Relaxed structures from a DFT study of the midpoint of the slip by 1/2[1-11] on (110) in a random bcc W0.917Ti0.083 alloy

They can include metastable forms and reference structures, such as a clean host or a free molecule. Learned potentials proposed many of the starting structures, and made any amorphous part.

The alloy (Ti6W66), relaxed in r2SCAN with the slip held at 50% of its length:
72
Lattice="7.311 -5.1697 0 1.8277 10.3393 0 -1.3708 0 13.6181" pbc="T T T"
W 3.248 -1.287 1.244
W 3.209 6.445 1.239
W 6.848 -3.885 1.264
W 5.955 -1.298 1.274
W 2.285 1.289 1.28
W 5.021 1.303 1.26
W 7.763 1.303 1.265
W 1.368 3.875 1.281
W 4.12 3.885 1.277
W 6.814 3.887 1.263
W 5.929 6.473 1.282
Ti 2.295 9.045 1.262
W 5.035 -2.587 3.517
W 1.375 0.015 3.522
W 4.117 -0.007 3.518
W 6.848 -0.002 3.516
W 0.449 2.579 3.514
W 3.203 2.584 3.513
W 5.944 2.59 3.503
W 2.281 5.17 3.507
W 5.019 5.164 3.535
W 7.773 5.163 3.499
W 1.357 7.749 3.522
Ti 4.105 7.763 3.493
W 2.278 1.286 5.737
W 7.753 1.295 5.742
W 4.125 3.873 5.75
W 5.946 6.47 5.743
W 2.283 9.047 5.743
W 6.846 -3.884 5.751
W 3.199 -1.293 5.76
W 5.942 -1.294 5.751
W 5.025 1.305 5.759
W 1.38 3.876 5.756
W 6.856 3.878 5.755
Ti 3.191 6.457 5.756
W 5.038 -2.578 7.978
W 1.367 0.009 7.975
W 4.114 -0.007 7.975
W 6.856 0 7.98
W 0.446 2.579 7.982
Ti 3.194 2.578 7.983
W 5.951 2.576 7.992
W 2.272 5.171 7.989
W 5.012 5.162 7.972
W 7.759 5.17 7.994
W 1.374 7.746 7.971
W 4.122 7.754 8.003
W 3.186 -1.288 10.208
W 5.93 -1.288 10.229
W -0.445 1.297 10.216
W 2.286 1.278 10.233
W 5.025 1.296 10.207
W 1.383 3.875 10.199
W 4.123 3.883 10.223
W 6.862 3.872 10.215
W 0.459 6.468 10.228
W 3.188 6.461 10.218
Ti 5.946 6.462 10.222
W 2.275 9.048 10.217
W 2.281 5.159 12.45
W 4.115 7.749 12.439
W 5.024 -2.579 12.484
W 1.337 0.002 12.466
Ti 4.104 -0.001 12.477
W 6.889 0 12.461
W 0.455 2.592 12.467
W 3.196 2.597 12.467
W 5.952 2.57 12.464
W 5.043 5.171 12.47
W 7.756 5.182 12.453
W 1.381 7.757 12.465

The alloy (Ti6W66), relaxed in r2SCAN with the slip held at 50% of its length:
72
Lattice="7.311 -5.1697 0 1.8277 10.3393 0 0.4569 -1.2924 13.6149" pbc="T T T"
W 5.492 -3.881 1.09
Ti 1.828 -1.292 1.102
W 4.579 -1.296 1.125
W 7.3 -1.289 1.067
W 0.919 1.324 1.093
W 3.66 1.278 1.072
W 6.404 1.293 1.09
W 2.739 3.876 1.095
W 5.49 3.893 1.076
W 8.216 3.887 1.112
W 4.57 6.442 1.095
W 1.83 6.461 1.079
W 6.865 -3.885 3.505
W 3.2 -1.268 3.517
W 5.953 -1.293 3.527
W 2.283 1.285 3.517
W 5.021 1.287 3.509
W 7.764 1.297 3.504
W 6.843 3.839 3.542
W 1.363 3.873 3.515
W 4.117 3.888 3.498
W 3.195 6.46 3.503
Ti 5.94 6.479 3.491
W 2.273 9.05 3.513
W 4.105 0.001 5.747
W 7.773 5.18 5.748
W 5.021 -2.587 5.764
W 7.77 -2.589 5.761
W 1.365 -0.007 5.762
W 6.853 0.011 5.769
W 3.208 2.582 5.768
W 5.951 2.578 5.759
W 8.689 2.578 5.759
W 2.268 5.168 5.752
Ti 5.019 5.171 5.76
W 4.113 7.759 5.753
W 6.865 -3.874 7.984
W 3.194 -1.287 7.988
W 5.941 -1.298 7.989
W 2.275 1.286 7.996
Ti 5.024 1.287 7.99
W 7.778 1.286 8.007
W 1.371 3.88 7.99
W 4.102 3.88 8.002
W 6.841 3.869 7.982
W 3.2 6.454 7.984
W 5.95 6.46 8.016
W 2.275 9.048 8.004
W 5.02 -2.587 10.212
W 7.759 -2.585 10.233
W 1.379 0.003 10.22
W 4.111 -0.017 10.242
W 6.851 0.009 10.212
W 3.207 2.584 10.208
W 5.947 2.595 10.235
W 8.689 2.583 10.228
W 2.291 5.176 10.238
W 5.017 5.169 10.227
Ti 7.774 5.17 10.234
W 4.105 7.754 10.226
W 6.856 -3.881 12.466
W 3.193 -1.287 12.459
Ti 5.943 -1.292 12.459
W 2.285 1.296 12.46
W 5.021 1.304 12.459
W 7.766 1.288 12.46
W 1.383 3.877 12.455
W 4.11 3.871 12.464
W 6.853 3.871 12.461
W 3.201 6.462 12.467
W 5.943 6.469 12.457
W 2.291 9.052 12.468

The alloy (Ti6W66), relaxed in r2SCAN with the slip held at 50% of its length:
72
Lattice="7.311 -5.1697 0 1.8277 10.3393 0 -0.4569 1.2924 13.6156" pbc="T T T"
W 4.577 -1.287 1.099
W 7.302 -1.294 1.077
W 0.917 1.302 1.091
W 3.663 1.284 1.075
W 6.405 1.299 1.096
W 2.739 3.875 1.096
W 5.486 3.891 1.078
W 8.22 3.885 1.086
W 4.571 6.445 1.087
W 1.836 6.464 1.089
W 7.304 6.469 1.103
Ti 3.665 9.042 1.094
W 6.417 -2.586 3.35
W 5.483 -0.02 3.33
W 1.831 2.577 3.317
W 4.579 2.589 3.332
W 7.291 2.587 3.309
W 0.912 5.161 3.344
W 3.658 5.181 3.329
W 6.408 5.159 3.34
Ti 5.48 7.756 3.337
W 1.839 10.326 3.322
W 2.731 0.03 3.363
W 2.703 7.762 3.358
W 5.054 -2.585 5.747
W 3.189 2.584 5.739
W 1.346 7.744 5.742
Ti 4.112 7.76 5.734
W 1.351 0.014 5.772
W 4.099 -0.01 5.758
W 6.855 0.001 5.762
W 0.466 2.59 5.768
W 5.927 2.598 5.777
W 5.038 5.139 5.752
W 2.301 5.175 5.774
W 7.774 5.174 5.758
W 6.842 -3.876 8.016
W 3.204 -1.295 8.016
W 5.947 -1.284 7.988
W 2.285 1.295 8
W 5.029 1.285 8.003
W 7.771 1.293 8.001
W 1.362 3.871 8.008
Ti 4.109 3.87 8.007
W 6.863 3.871 8.017
W 3.191 6.466 8.006
W 5.923 6.46 7.988
W 2.289 9.036 7.989
Ti 5.029 -2.583 10.236
W 1.364 -0.002 10.238
W 4.108 -0.002 10.225
W 6.845 0 10.249
W 0.465 2.59 10.229
W 5.939 2.592 10.227
W 2.293 5.169 10.223
W 5.033 5.18 10.249
W 7.775 5.167 10.234
W 4.102 7.754 10.239
W 3.198 2.567 10.258
W 1.376 7.762 10.25
W 6.856 -3.869 12.471
W 3.204 -1.286 12.467
W 5.95 -1.298 12.472
W 2.279 1.3 12.461
Ti 5.03 1.288 12.476
W 7.78 1.291 12.471
W 1.37 3.88 12.471
W 4.109 3.886 12.47
W 6.852 3.871 12.472
W 3.196 6.462 12.474
W 5.938 6.456 12.467
W 2.281 9.048 12.469

The alloy (Ti6W66), relaxed in r2SCAN with the slip held at 50% of its length:
72
Lattice="7.311 -5.1697 0 1.8277 10.3393 0 1.3708 0 13.6136" pbc="T T T"
W 4.583 -1.289 1.098
W 7.3 -1.296 1.087
W 0.913 1.3 1.1
W 3.659 1.286 1.093
W 6.407 1.304 1.105
W 2.738 3.877 1.109
W 5.491 3.885 1.092
W 8.223 3.884 1.096
W 4.569 6.443 1.089
W 1.831 6.471 1.098
W 7.306 6.466 1.107
Ti 3.666 9.043 1.11
W 6.41 -2.592 3.341
W 5.481 -0.005 3.33
W 8.22 -0.004 3.34
W 1.822 2.577 3.328
W 4.569 2.59 3.332
W 7.307 2.592 3.319
W 3.655 5.172 3.328
W 9.148 5.162 3.322
Ti 5.48 7.764 3.319
W 2.738 0.017 3.351
W 6.399 5.164 3.35
W 2.725 7.746 3.359
W 4.571 -1.305 5.597
W 7.316 -1.301 5.572
W 0.916 1.287 5.581
W 3.661 1.293 5.566
W 6.406 1.286 5.569
W 2.749 3.887 5.578
W 5.482 3.876 5.593
W 8.208 3.881 5.596
W 1.782 6.46 5.576
Ti 4.555 6.466 5.598
W 7.345 6.48 5.567
W 3.66 9.045 5.582
W 5.026 -2.597 8.028
W 7.758 -2.585 7.99
W 1.357 0.013 8.017
W 4.109 0.01 7.993
W 6.852 -0.005 7.993
W 3.159 2.582 8.004
Ti 5.941 2.57 7.989
W 8.728 2.579 8.015
W 2.296 5.169 8
W 5.03 5.166 7.989
W 7.762 5.156 7.995
W 4.107 7.762 8.002
W 3.197 -1.294 10.243
W 5.936 -1.288 10.236
W 2.292 1.298 10.235
W 7.765 1.3 10.232
W 4.117 3.873 10.229
W 6.861 3.885 10.25
W 9.604 3.871 10.242
Ti 6.856 -3.874 10.255
W 8.669 -1.289 10.264
W 5.021 1.28 10.259
W 3.211 6.464 10.262
W 5.931 6.459 10.25
W 5.03 -2.577 12.48
W 7.778 -2.59 12.48
W 1.379 0.005 12.481
W 4.105 0.012 12.471
Ti 6.852 -0.001 12.486
W 3.2 2.59 12.482
W 5.934 2.595 12.486
W 8.68 2.576 12.483
W 2.296 5.169 12.483
W 5.025 5.167 12.488
W 7.769 5.16 12.477
W 4.109 7.753 12.477

The alloy (Ti6W66), relaxed in r2SCAN with the slip held at 50% of its length:
72
Lattice="7.311 -5.1697 0 1.8277 10.3393 0 -1.3708 0 13.6157" pbc="T T T"
W 5.48 -3.873 1.116
Ti 1.835 -1.295 1.113
W 4.582 -1.288 1.107
W 7.303 -1.297 1.101
W 0.912 1.3 1.111
W 3.657 1.286 1.109
W 6.407 1.305 1.116
W 2.739 3.875 1.122
W 5.491 3.884 1.105
W 8.223 3.886 1.106
W 4.569 6.444 1.1
W 1.83 6.469 1.108
Ti 3.653 -2.568 3.32
W 6.404 -2.59 3.347
W 0.004 -0.008 3.331
W 5.484 -0.005 3.341
W 1.815 2.58 3.342
W 4.573 2.588 3.343
W 7.313 2.584 3.329
W 0.91 5.165 3.347
W 3.657 5.165 3.329
W 2.735 0.026 3.36
W 6.397 5.16 3.358
W 2.731 7.745 3.359
W 5.489 -3.87 5.567
W 1.827 -1.29 5.571
W 4.57 -1.292 5.588
W 7.309 -1.289 5.576
W 0.896 1.292 5.588
W 3.645 1.292 5.572
W 6.395 1.305 5.586
W 2.752 3.872 5.586
W 5.494 3.865 5.58
W 8.228 3.876 5.592
W 1.82 6.458 5.564
Ti 4.572 6.457 5.584
W 3.635 -2.581 7.842
W 6.385 -2.583 7.828
W -0.016 -0.008 7.828
W 2.732 0.026 7.814
W 5.479 -0.013 7.823
W 1.789 2.577 7.821
Ti 4.582 2.578 7.838
W 7.352 2.568 7.829
W 0.925 5.171 7.813
W 6.391 5.162 7.815
W 2.758 7.75 7.812
W 3.663 5.174 7.85
W 3.208 -1.289 10.219
W -0.418 1.299 10.238
W 5.031 1.282 10.234
W 1.379 3.881 10.233
W 4.097 3.899 10.248
W 6.852 3.873 10.226
Ti 5.941 6.457 10.238
W 5.932 -1.303 10.267
W 2.301 1.282 10.267
W 0.447 6.461 10.264
W 3.162 6.477 10.257
W 2.285 9.044 10.254
W 5.038 -2.596 12.482
W 1.363 0.002 12.485
Ti 4.11 -0.003 12.501
W 6.868 0 12.493
W 0.463 2.585 12.495
W 3.195 2.596 12.496
W 5.935 2.584 12.493
W 2.283 5.168 12.499
W 5.029 5.167 12.48
W 7.771 5.179 12.487
W 1.361 7.759 12.485
W 4.118 7.759 12.492

The alloy (Ti6W66), relaxed in r2SCAN with the slip held at 50% of its length:
72
Lattice="7.311 -5.1697 0 1.8277 10.3393 0 0.4569 -1.2924 13.618" pbc="T T T"
W 5.479 -3.872 1.125
Ti 1.839 -1.298 1.125
W 4.588 -1.292 1.11
W 7.304 -1.291 1.106
W 0.915 1.301 1.118
W 3.663 1.281 1.118
W 6.403 1.302 1.119
W 2.738 3.879 1.13
W 5.485 3.885 1.12
W 8.215 3.889 1.117
W 4.572 6.441 1.107
W 1.826 6.472 1.119
W 7.316 -5.177 3.343
Ti 3.652 -2.57 3.327
W 7.31 2.589 3.344
W 3.652 5.168 3.344
W 6.409 -2.592 3.36
W 2.742 0.022 3.369
W 5.487 -0.008 3.355
W 8.221 -0.006 3.353
W 1.817 2.578 3.354
W 4.571 2.588 3.354
W 6.394 5.164 3.373
W 2.729 7.746 3.369
W 5.488 -3.869 5.578
W 1.826 -1.292 5.583
W 4.571 -1.293 5.597
W 7.311 -1.295 5.588
W 0.906 1.287 5.597
W 3.649 1.287 5.574
W 6.397 1.304 5.589
W 2.749 3.877 5.594
W 5.494 3.872 5.584
W 8.227 3.878 5.595
W 1.814 6.463 5.576
Ti 4.565 6.458 5.599
W 7.295 -5.165 7.836
W 3.668 -2.593 7.847
W 6.401 -2.579 7.823
W 2.738 0.007 7.819
W 5.484 -0.009 7.816
W 8.22 0.007 7.824
W 1.815 2.578 7.822
Ti 4.572 2.575 7.816
W 7.325 2.579 7.829
W 3.647 5.174 7.828
W 6.386 5.165 7.817
W 2.746 7.743 7.809
W 1.805 -1.299 10.049
W 2.768 3.88 10.041
Ti 5.48 -3.873 10.086
W 4.544 -1.253 10.066
W 7.314 -1.302 10.073
W 0.923 1.312 10.079
W 3.653 1.289 10.076
W 6.389 1.291 10.072
W 8.248 3.847 10.062
W 5.495 3.876 10.08
W 1.83 6.449 10.077
W 4.563 6.468 10.075
W 6.878 -3.916 12.478
W 3.19 -1.307 12.458
Ti 5.945 -1.301 12.488
W 2.303 1.288 12.504
W 5.019 1.324 12.508
W 7.754 1.3 12.502
W 1.385 3.874 12.476
W 4.106 3.881 12.508
W 6.857 3.893 12.473
W 3.18 6.468 12.486
W 5.931 6.478 12.499
W 2.298 9.047 12.506

The alloy (Ti6W66), relaxed in r2SCAN with the slip held at 50% of its length:
72
Lattice="7.311 -5.1697 0 1.8277 10.3393 0 -1.3708 0 13.6182" pbc="T T T"
Ti 2.285 9.059 1.25
W 6.848 -3.873 1.257
W 3.237 -1.293 1.267
W 5.959 -1.299 1.287
W 2.276 1.285 1.286
W 5.026 1.28 1.259
W 7.775 1.309 1.268
W 1.378 3.877 1.262
W 4.118 3.867 1.267
W 6.806 3.873 1.275
W 3.192 6.464 1.253
W 5.935 6.465 1.273
W 5.013 -2.59 3.529
W 1.379 -0.005 3.514
W 4.119 -0.001 3.518
W 6.848 0.002 3.516
Ti 0.454 2.58 3.523
W 3.214 2.589 3.518
W 5.94 2.581 3.502
W 2.279 5.16 3.507
W 5.013 5.178 3.526
W 7.778 5.168 3.495
W 1.373 7.748 3.519
W 4.108 7.769 3.489
W 2.275 1.287 5.739
W 7.76 1.299 5.738
W 4.116 3.855 5.738
W 5.953 6.469 5.736
W 2.281 9.051 5.745
W 6.85 -3.889 5.756
W 3.192 -1.297 5.755
W 5.948 -1.293 5.751
W 5.029 1.293 5.755
W 1.378 3.888 5.759
W 6.844 3.88 5.752
Ti 3.208 6.46 5.754
W 5.026 -2.583 7.975
W 1.365 -0.004 7.98
W 4.111 0.006 7.978
W 6.856 0.012 7.983
W 0.457 2.583 7.984
W 3.205 2.586 7.984
W 5.951 2.577 7.986
W 2.263 5.162 7.986
Ti 5.015 5.167 7.959
W 7.774 5.175 7.987
W 1.378 7.751 7.966
W 4.113 7.765 8.006
W 3.189 -1.278 10.214
W 5.935 -1.291 10.212
W -0.444 1.29 10.221
W 2.277 1.286 10.216
W 5.029 1.292 10.212
W 1.364 3.878 10.209
W 4.11 3.882 10.234
W 6.856 3.871 10.203
W 0.465 6.464 10.239
W 3.198 6.457 10.21
Ti 5.951 6.461 10.228
W 2.279 9.048 10.225
W 4.111 7.734 12.448
W 5.018 -2.563 12.474
W 1.36 -0.003 12.476
W 4.103 0.004 12.453
W 6.828 0.003 12.465
W 0.456 2.596 12.458
W 3.203 2.576 12.455
W 5.957 2.585 12.467
Ti 2.286 5.157 12.475
W 5.079 5.173 12.479
W 7.752 5.183 12.454
W 1.38 7.757 12.482

The alloy (Ti6W66), relaxed in r2SCAN with the slip held at 50% of its length:
72
Lattice="7.311 -5.1697 0 1.8277 10.3393 0 0.4569 -1.2924 13.6183" pbc="T T T"
W 5.473 -3.879 1.082
Ti 1.831 -1.289 1.096
W 4.581 -1.283 1.109
W 7.3 -1.302 1.075
W 0.894 1.322 1.105
W 3.66 1.288 1.097
W 6.408 1.296 1.08
W 2.741 3.872 1.104
W 5.482 3.885 1.058
W 8.216 3.88 1.114
W 4.576 6.425 1.098
W 1.844 6.46 1.07
W 6.845 -3.893 3.514
W 3.219 -1.328 3.51
W 5.954 -1.292 3.532
Ti 2.287 1.29 3.508
W 5.039 1.292 3.513
W 7.77 1.298 3.499
W 1.35 3.898 3.508
W 4.106 3.879 3.501
W 6.832 3.885 3.525
W 3.201 6.455 3.523
W 5.936 6.469 3.502
W 2.29 9.057 3.504
W 4.099 0.001 5.748
W 5.938 2.565 5.744
W 7.784 5.174 5.743
W 5.021 -2.591 5.763
W 7.782 -2.59 5.761
W 1.375 -0.014 5.763
W 6.857 0.003 5.762
W 3.2 2.597 5.764
W 8.676 2.585 5.757
W 2.272 5.175 5.75
Ti 5.032 5.168 5.772
W 4.109 7.76 5.757
W 6.857 -3.877 7.987
W 3.197 -1.3 7.995
W 5.94 -1.287 7.993
W 2.287 1.289 8.002
W 5.033 1.291 7.992
W 7.773 1.287 7.999
W 1.368 3.891 7.995
W 4.088 3.871 7.999
Ti 6.843 3.875 7.964
W 3.202 6.462 7.979
W 5.945 6.472 8.018
W 2.292 9.052 8
W 5.024 -2.576 10.227
W 7.764 -2.584 10.223
W 1.379 -0.003 10.228
W 4.106 -0.014 10.229
W 6.854 0 10.225
W 3.194 2.583 10.212
W 5.934 2.587 10.241
W 8.679 2.582 10.214
W 2.294 5.178 10.245
W 5.029 5.169 10.211
Ti 7.779 5.173 10.244
W 4.107 7.757 10.233
W 6.856 -3.871 12.469
W 3.199 -1.287 12.467
W 5.942 -1.284 12.463
W 2.29 1.298 12.458
W 5.028 1.287 12.456
W 7.771 1.292 12.465
W 1.365 3.877 12.459
Ti 4.113 3.879 12.456
W 6.865 3.874 12.466
W 3.195 6.47 12.465
W 5.932 6.46 12.461
W 2.286 9.039 12.472

The alloy (Ti6W66), relaxed in r2SCAN with the slip held at 50% of its length:
72
Lattice="7.311 -5.1697 0 1.8277 10.3393 0 -0.4569 1.2924 13.6181" pbc="T T T"
W 4.581 -1.288 1.085
W 7.31 -1.306 1.092
W 0.913 1.289 1.087
W 3.65 1.294 1.095
W 6.394 1.294 1.086
W 2.737 3.879 1.097
W 5.479 3.896 1.072
W 8.216 3.873 1.102
W 1.834 6.459 1.082
W 4.573 6.461 1.097
W 7.314 6.458 1.09
Ti 3.658 9.045 1.081
W 6.393 -2.581 3.339
W 2.759 -0.046 3.347
W 5.487 -0.008 3.335
Ti 1.832 2.581 3.337
W 4.587 2.594 3.348
W 7.293 2.586 3.314
W 0.894 5.2 3.347
W 3.645 5.166 3.332
W 6.407 5.184 3.339
W 5.473 7.75 3.302
W 1.848 10.329 3.32
W 2.729 7.763 3.362
W 5.033 -2.594 5.722
W 5.035 5.129 5.739
W 1.361 7.75 5.74
W 1.348 0.033 5.753
W 4.102 0.008 5.758
W 6.853 -0.016 5.779
W 0.458 2.589 5.755
W 3.205 2.579 5.756
W 5.951 2.588 5.77
W 2.289 5.171 5.764
W 7.758 5.183 5.769
Ti 4.129 7.752 5.758
W 6.856 -3.873 8.012
W 3.195 -1.278 8.018
W 5.942 -1.293 7.994
W 2.276 1.288 8.003
W 5.024 1.296 8.003
W 7.775 1.301 8.004
W 1.376 3.874 8.016
W 4.115 3.878 8.003
W 6.861 3.866 8.009
W 3.184 6.459 8.006
Ti 5.931 6.465 7.98
W 2.29 9.043 7.983
Ti 5.035 -2.58 10.25
W 1.364 0.001 10.247
W 4.111 0.009 10.233
W 6.851 0.001 10.238
W 0.465 2.582 10.241
W 3.193 2.57 10.245
W 5.941 2.586 10.236
W 2.28 5.168 10.231
W 7.765 5.166 10.221
W 4.114 7.753 10.221
W 5.02 5.173 10.257
W 1.381 7.762 10.257
W 6.854 -3.879 12.479
W 3.194 -1.299 12.471
W 5.945 -1.284 12.475
W 2.293 1.295 12.465
W 5.032 1.299 12.47
W 7.756 1.296 12.47
W 1.375 3.884 12.47
W 4.118 3.872 12.466
W 6.856 3.877 12.473
Ti 3.193 6.462 12.476
W 5.949 6.458 12.478
W 2.278 9.052 12.469

The alloy (Ti6W66), relaxed in r2SCAN with the slip held at 50% of its length:
72
Lattice="7.311 -5.1697 0 1.8277 10.3393 0 1.3708 0 13.6139" pbc="T T T"
W 4.58 -1.289 1.1
W 7.307 -1.304 1.098
W 0.904 1.291 1.093
W 3.649 1.292 1.108
W 6.397 1.292 1.096
W 2.743 3.88 1.1
W 5.487 3.888 1.084
W 8.216 3.871 1.112
W 1.834 6.464 1.09
W 4.578 6.465 1.111
W 7.312 6.459 1.1
Ti 3.656 9.047 1.101
W 6.387 -2.589 3.343
W 2.744 -0.002 3.341
W 5.487 -0.001 3.333
W 8.211 0.007 3.334
Ti 1.823 2.59 3.32
W 4.585 2.585 3.336
W 7.302 2.583 3.326
W 3.654 5.158 3.328
W 9.152 5.168 3.318
W 5.482 7.761 3.321
W 6.393 5.174 3.355
W 2.747 7.744 3.36
W 4.562 -1.296 5.587
W 7.319 -1.297 5.572
W 0.908 1.292 5.591
W 3.641 1.295 5.552
W 6.396 1.287 5.58
W 2.74 3.891 5.583
W 5.496 3.863 5.592
W 8.233 3.87 5.583
W 1.794 6.459 5.562
Ti 4.579 6.459 5.591
W 7.336 6.467 5.58
W 3.656 9.052 5.589
W 5.023 -2.585 8.009
W 7.762 -2.588 8
W 1.393 0.019 8.02
W 4.11 0.001 8
W 6.852 0.006 8.007
W 3.202 2.579 8.007
W 5.946 2.582 8.01
W 8.693 2.576 7.992
W 2.303 5.175 7.995
W 4.998 5.161 7.998
Ti 7.754 5.165 7.978
W 4.101 7.765 7.989
W 5.94 -1.279 10.244
W 8.68 -1.293 10.249
W 2.292 1.29 10.248
W 7.775 1.292 10.241
W 4.105 3.875 10.237
W 9.591 3.872 10.224
W 5.938 6.46 10.229
Ti 6.857 -3.874 10.258
W 3.2 -1.294 10.251
W 5.02 1.279 10.253
W 6.846 3.888 10.259
W 3.211 6.466 10.266
W 5.02 -2.59 12.484
W 7.768 -2.577 12.485
W 1.372 -0.003 12.488
W 4.118 0.005 12.477
W 6.857 0.008 12.479
W 3.205 2.591 12.482
W 5.949 2.578 12.475
W 8.685 2.586 12.48
W 2.276 5.172 12.481
Ti 5.023 5.169 12.488
W 7.776 5.166 12.487
W 4.104 7.76 12.479

The alloy (Ti6W66), relaxed in r2SCAN with the slip held at 50% of its length:
72
Lattice="7.311 -5.1697 0 1.8277 10.3393 0 -1.3708 0 13.6143" pbc="T T T"
W 5.485 -3.879 1.111
Ti 1.825 -1.291 1.103
W 4.58 -1.291 1.109
W 7.309 -1.305 1.117
W 0.903 1.291 1.104
W 3.648 1.29 1.122
W 6.396 1.292 1.11
W 2.744 3.878 1.117
W 5.489 3.887 1.101
W 8.216 3.873 1.118
W 1.832 6.465 1.103
W 4.578 6.466 1.121
W 3.65 -2.573 3.323
W 6.385 -2.589 3.349
W 0.012 -0.001 3.328
W 2.748 0 3.348
W 5.487 0 3.345
Ti 1.825 2.586 3.339
W 4.587 2.586 3.35
W 7.309 2.58 3.337
W 0.901 5.175 3.345
W 3.65 5.158 3.332
W 6.395 5.172 3.358
W 2.742 7.747 3.364
W 5.498 -3.874 5.571
W 1.826 -1.288 5.572
W 4.569 -1.299 5.586
W 7.321 -1.292 5.572
W 0.904 1.286 5.586
W 3.643 1.291 5.563
W 6.399 1.293 5.585
W 2.744 3.885 5.579
W 5.483 3.86 5.577
W 8.213 3.879 5.595
W 1.819 6.464 5.566
Ti 4.586 6.457 5.585
W 6.385 -2.589 7.828
W 0.019 -0.007 7.819
W 2.734 0.013 7.818
W 5.482 0.005 7.814
W 1.823 2.574 7.828
W 4.583 2.587 7.823
W 7.32 2.569 7.839
W 0.921 5.176 7.822
W 3.624 5.154 7.83
Ti 6.398 5.18 7.825
W 2.765 7.746 7.801
W 3.632 -2.553 7.851
W 3.201 -1.275 10.24
W 5.935 -1.297 10.25
W -0.431 1.294 10.241
W 5.026 1.294 10.241
W 1.376 3.881 10.235
W 6.866 3.852 10.22
W 3.168 6.467 10.23
Ti 5.937 6.464 10.23
W 2.273 9.048 10.244
W 2.282 1.285 10.267
W 4.107 3.896 10.257
W 0.47 6.451 10.287
W 5.031 -2.583 12.483
W 1.375 0.004 12.486
W 4.119 0.006 12.494
W 6.841 0 12.494
W 0.461 2.592 12.496
W 3.205 2.576 12.49
W 5.936 2.59 12.489
Ti 2.287 5.167 12.507
W 5.037 5.169 12.487
W 7.764 5.172 12.491
W 4.11 7.748 12.489
W 1.365 7.763 12.486

The alloy (Ti6W66), relaxed in r2SCAN with the slip held at 50% of its length:
72
Lattice="7.311 -5.1697 0 1.8277 10.3393 0 0.4569 -1.2924 13.6175" pbc="T T T"
W 5.48 -3.877 1.121
Ti 1.825 -1.291 1.114
W 4.584 -1.293 1.119
W 7.313 -1.302 1.126
W 0.907 1.296 1.111
W 3.654 1.286 1.133
W 6.4 1.289 1.122
W 2.747 3.878 1.117
W 5.479 3.888 1.107
W 8.208 3.878 1.129
W 1.835 6.463 1.107
W 4.574 6.46 1.119
W 7.323 -5.17 3.34
W 3.649 -2.572 3.332
W 7.308 2.58 3.345
W 3.646 5.16 3.346
W 6.386 -2.589 3.363
W 2.749 0 3.36
W 5.489 -0.002 3.361
W 8.216 0.003 3.354
Ti 1.826 2.585 3.353
W 4.587 2.587 3.362
W 6.391 5.174 3.368
W 2.742 7.746 3.371
W 5.497 -3.874 5.573
W 1.824 -1.288 5.582
W 4.563 -1.297 5.593
W 7.319 -1.294 5.586
W 0.907 1.283 5.596
W 3.644 1.29 5.573
W 6.403 1.292 5.592
W 2.748 3.889 5.593
W 5.486 3.856 5.577
W 8.216 3.879 5.598
W 1.818 6.469 5.575
Ti 4.581 6.457 5.599
W 7.315 -5.164 7.833
W 3.662 -2.571 7.845
W 6.39 -2.585 7.82
W 2.733 -0.002 7.818
W 5.477 0.011 7.818
W 8.226 0.011 7.827
W 1.828 2.578 7.823
W 4.576 2.584 7.82
W 7.321 2.575 7.833
W 3.637 5.162 7.824
Ti 6.387 5.175 7.814
W 2.757 7.744 7.806
Ti 5.484 -3.868 10.099
W 1.814 -1.3 10.065
W 7.29 -1.295 10.05
W 4.555 -1.244 10.057
W 0.924 1.295 10.077
W 3.651 1.303 10.063
W 6.398 1.302 10.079
W 8.246 3.842 10.057
W 2.73 3.884 10.057
W 5.501 3.871 10.088
W 1.834 6.444 10.078
W 4.578 6.448 10.072
W 6.866 -3.88 12.484
W 3.208 -1.31 12.466
W 5.951 -1.309 12.491
W 2.308 1.295 12.5
W 5.038 1.256 12.497
W 7.763 1.303 12.504
W 1.36 3.873 12.474
Ti 4.105 3.88 12.481
W 6.867 3.892 12.481
W 3.17 6.507 12.485
W 5.916 6.469 12.501
W 2.291 9.058 12.515

The alloy (Ti6W66), relaxed in r2SCAN with the slip held at 50% of its length:
72
Lattice="7.311 -5.1697 0 1.8277 10.3393 0 -1.3708 0 13.6182" pbc="T T T"
Ti 1.371 3.89 1.25
W 6.862 -3.86 1.268
W 3.204 -1.303 1.267
W 5.892 -1.296 1.275
W 2.278 1.294 1.253
W 5.021 1.296 1.273
W 7.762 1.296 1.257
W 4.151 3.877 1.267
W 6.873 3.87 1.287
W 5.94 6.45 1.259
W 3.189 6.455 1.286
W 2.292 9.047 1.262
W 5.026 -2.588 3.502
W 1.365 -0.009 3.507
W 4.099 0.008 3.526
W 6.865 -0.002 3.495
W 0.459 2.578 3.519
W 3.194 2.6 3.489
W 5.927 2.58 3.529
W 2.292 5.164 3.514
W 5.033 5.169 3.518
W 7.762 5.172 3.516
Ti 1.368 7.75 3.523
W 4.128 7.759 3.518
W 6.846 -3.871 5.738
W 3.202 -1.315 5.738
W 5.039 1.299 5.736
W 1.367 3.881 5.745
W 3.189 6.457 5.739
W 5.93 -1.29 5.752
Ti 2.294 1.29 5.754
W 7.764 1.281 5.756
W 4.106 3.872 5.755
W 6.862 3.876 5.751
W 5.943 6.462 5.755
W 2.292 9.058 5.759
W 5.037 -2.593 7.986
W 1.35 -0.008 7.986
Ti 4.101 -0.003 7.959
W 6.86 0.005 7.987
W 0.464 2.581 7.966
W 3.199 2.596 8.006
W 5.94 2.587 7.975
W 2.279 5.166 7.98
W 5.025 5.176 7.978
W 7.77 5.181 7.983
W 1.37 7.752 7.984
W 4.119 7.755 7.984
W 3.196 -1.288 10.234
W 5.942 -1.299 10.203
W -0.449 1.294 10.239
W 2.284 1.287 10.21
Ti 5.037 1.292 10.228
W 1.365 3.879 10.225
W 4.103 3.892 10.214
W 6.849 3.879 10.212
W 0.47 6.46 10.221
W 3.19 6.455 10.216
W 5.943 6.461 10.212
W 2.278 9.048 10.209
W 3.197 2.565 12.448
W 5.043 -2.585 12.467
Ti 1.372 -0.013 12.475
W 4.165 0.004 12.479
W 6.838 0.013 12.454
W 0.466 2.587 12.482
W 5.932 2.607 12.474
W 2.274 5.167 12.476
W 5.017 5.174 12.453
W 7.742 5.172 12.465
W 4.116 7.746 12.455
W 1.37 7.766 12.458
